Relaxed crystal structures

MgCN2 (I-42d), relaxed in PBE:
{"group": "I-42d", "cell": {"a": 4.487, "c": 6.181}, "sites": [["Mg", "4a", 0, 0, 0], ["C", "4b", 0, 0, 0.5], ["N", "8d", 0.3526, 0.25, 0.125]]}

Mg2TiB6 (P6/mmm), relaxed in PBE:
{"group": "P6/mmm", "cell": {"a": 5.315, "c": 3.373}, "sites": [["Ti", "1a", 0, 0, 0], ["Mg", "2c", "1/3", "2/3", 0], ["B", "6k", 0.3287, 0, 0.5]]}

Mg3Ti2B10 (Cmmm), relaxed in PBE:
{"group": "Cmmm", "cell": {"a": 3.057, "b": 26.518, "c": 3.368}, "sites": [["Mg", "2a", 0, 0, 0], ["Mg", "4i", 0, 0.3986, 0], ["Ti", "4i", 0, 0.2007, 0], ["B", "4j", 0, 0.0669, 0.5], ["B", "4j", 0, 0.1343, 0.5], ["B", "4j", 0, 0.2665, 0.5], ["B", "4j", 0, 0.3323, 0.5], ["B", "4j", 0, 0.4657, 0.5]]}

Mg2VB6 (P6/mmm), relaxed in PBE:
{"group": "P6/mmm", "cell": {"a": 5.28, "c": 3.289}, "sites": [["V", "1a", 0, 0, 0], ["Mg", "2c", "1/3", "2/3", 0], ["B", "6k", 0.3267, 0, 0.5]]}

MgB2C2 (P-3m1), relaxed in PBE:
{"group": "P-3m1", "cell": {"a": 2.826, "c": 5.403}, "sites": [["Mg", "1a", 0, 0, 0], ["B", "2d", "1/3", "2/3", 0.6401], ["C", "2d", "1/3", "2/3", 0.2961]]}

Mg2VB6 (R-3m), relaxed in PBE:
{"group": "R-3m", "cell": {"a": 5.264, "c": 10.103}, "sites": [["V", "3a", 0, 0, 0], ["Mg", "6c", 0, 0, 0.3343], ["B", "18g", 0.3366, 0, 0.5]]}
